Relaxed point defects in Mn5Pd10In4Sb (R-3m)

Each is one defect in a periodic cell, named by the atoms that it adds and removes. Nearby atoms may have rearranged, and its site needn't be the most stable one. Unless it was free, the lattice is the bulk crystal's, which may come from another functional.

One In vacancy (In15Mn20Pd40Sb4, net moment 88.3 μB), relaxed in r2SCAN:
79
Lattice="9.0305 0 0 -4.5152 7.8206 0 18.0609 -10.4275 18.4429" pbc="T T T"
Mn 4.515 0.008 0.012
Mn 2.264 3.907 0.012
Mn 6.766 3.907 0.012
Mn 9.03 0 0.059
Pd 0 2.61 0.937
Pd -2.255 6.515 0.937
Pd 2.255 6.515 0.937
Pd 4.515 2.607 0.977
In 0 5.214 1.836
In 2.245 1.296 1.874
In 6.785 1.296 1.874
In 4.515 5.228 1.874
Pd 4.515 0.005 2.769
Pd 2.262 3.908 2.769
Pd 6.769 3.908 2.769
Pd 9.03 0 2.887
Mn 6.787 -1.295 3.697
Mn 11.274 -1.295 3.697
Mn 4.515 2.607 3.75
Mn 9.03 2.59 3.697
Pd 9.03 -2.513 4.643
Pd 6.854 1.257 4.643
Pd 11.207 1.257 4.643
Pd 0 5.214 4.585
In 4.515 0.003 5.523
In 2.26 3.909 5.523
In 6.771 3.909 5.523
Pd 6.865 -1.25 6.381
Pd 11.196 -1.25 6.381
Pd 9.03 2.5 6.381
Pd 4.515 2.607 6.485
Mn 9.03 -2.602 7.315
Mn 13.546 -2.607 7.265
Mn 6.777 1.301 7.315
Mn 11.284 1.301 7.315
Pd 9.03 0 8.047
Pd 11.3 -3.903 8.314
Pd 15.791 -3.903 8.314
Pd 13.546 -0.014 8.314
Sb 18.061 -5.214 9.238
Sb 6.809 -1.282 9.168
Sb 11.252 -1.282 9.168
Sb 9.03 2.565 9.168
Pd 13.546 -2.607 10.054
Pd 9.03 -2.615 10.159
Pd 6.766 1.307 10.159
Pd 11.295 1.307 10.159
Mn 11.297 -3.905 11.108
Mn 15.795 -3.905 11.108
Mn 9.03 0 11.054
Mn 13.546 -0.01 11.108
Pd 13.546 -5.227 11.954
Pd 18.061 -5.214 12.011
Pd 11.277 -1.297 11.954
Pd 15.815 -1.297 11.954
In 15.8 -6.519 12.936
In 20.322 -6.519 12.936
In 13.546 -2.607 12.89
In 18.061 -2.603 12.936
Pd 18.061 -7.829 13.846
Pd 22.576 -7.821 13.845
Pd 11.295 -3.906 13.846
Pd 15.796 -3.906 13.846
Mn 13.546 -5.215 14.758
Mn 18.061 -5.214 14.767
Mn 11.287 -1.303 14.758
Mn 15.804 -1.303 14.758
Pd 15.803 -6.517 15.694
Pd 20.319 -6.517 15.694
Pd 13.546 -2.607 15.675
Pd 18.061 -2.607 15.694
In 18.061 -7.825 16.614
In 22.576 -7.821 16.629
In 15.799 -3.908 16.614
In 20.322 -3.908 16.614
Pd 20.312 -9.128 17.54
Pd 24.84 -9.128 17.54
Pd 18.061 -5.214 17.523
Pd 22.576 -5.207 17.54
